Relaxed crystal structures

Ca2Ge3O8 (R-3m), relaxed in r2SCAN:
{"group": "R-3m", "cell": {"a": 5.795, "c": 15.661}, "sites": [["Ca", "6c", 0, 0, 0.1485], ["Ge", "9e", 0.5, 0, 0], ["O", "6c", 0, 0, 0.3986], ["O", "18h", 0.8177, 0.1823, 0.0654]]}

Ca2Hf3O8 (R-3m), relaxed in r2SCAN:
{"group": "R-3m", "cell": {"a": 6.353, "c": 15.8}, "sites": [["Ca", "6c", 0, 0, 0.1457], ["Hf", "9e", 0.5, 0, 0], ["O", "6c", 0, 0, 0.3985], ["O", "18h", 0.8174, 0.1826, 0.0721]]}

CaZnSn3O8 (P63mc), relaxed in r2SCAN:
{"group": "P6_3mc", "cell": {"a": 6.29, "c": 10.066}, "sites": [["Ca", "2b", "1/3", "2/3", 0.523], ["Zn", "2b", "1/3", "2/3", 0.8951], ["Sn", "6c", 0.1631, 0.8369, 0.2366], ["O", "2a", 0, 0, 0.3467], ["O", "2b", "1/3", "2/3", 0.1251], ["O", "6c", 0.4875, 0.5125, 0.3515], ["O", "6c", 0.1592, 0.8408, 0.6381]]}

CaMgSn3O8 (P63mc), relaxed in r2SCAN:
{"group": "P6_3mc", "cell": {"a": 6.295, "c": 10.045}, "sites": [["Ca", "2b", "1/3", "2/3", 0.523], ["Mg", "2b", "1/3", "2/3", 0.9068], ["Sn", "6c", 0.1633, 0.8367, 0.2377], ["O", "2a", 0, 0, 0.3479], ["O", "2b", "1/3", "2/3", 0.1219], ["O", "6c", 0.4871, 0.5129, 0.3509], ["O", "6c", 0.1587, 0.8413, 0.6381]]}

CaSi2B2O8 (P-3), relaxed in r2SCAN:
{"group": "P-3", "cell": {"a": 4.756, "c": 7.116}, "sites": [["Ca", "1a", 0, 0, 0], ["B", "2d", "1/3", "2/3", 0.2833], ["Si", "2d", "1/3", "2/3", 0.703], ["O", "2d", "1/3", "2/3", 0.4822], ["O", "6g", 0.984, 0.3934, 0.7919]]}

Ca2Ga2TeO8 (C2/m), relaxed in r2SCAN:
{"group": "C2/m", "cell": {"a": 10.651, "b": 5.901, "c": 6.419, "beta": 125.58}, "sites": [["Ca", "4i", 0.1367, 0, 0.4423], ["Te", "2b", 0, 0.5, 0], ["Ga", "4e", 0.25, 0.25, 0], ["O", "4i", 0.4167, 0, 0.2015], ["O", "4i", 0.8775, 0, 0.1984], ["O", "8j", 0.1551, 0.2734, 0.2087]]}

Ca2Sn3O8 (C2/m), relaxed in r2SCAN:
{"group": "C2/m", "cell": {"a": 10.456, "b": 3.132, "c": 11.846, "beta": 122.69}, "sites": [["Ca", "4i", 0.3742, 0, 0.1893], ["Sn", "2a", 0, 0, 0], ["Sn", "4i", 0.2345, 0, 0.3735], ["O", "4i", 0.036, 0, 0.1883], ["O", "4i", 0.6548, 0, 0.0417], ["O", "4i", 0.8302, 0, 0.3312], ["O", "4i", 0.3697, 0, 0.5833]]}
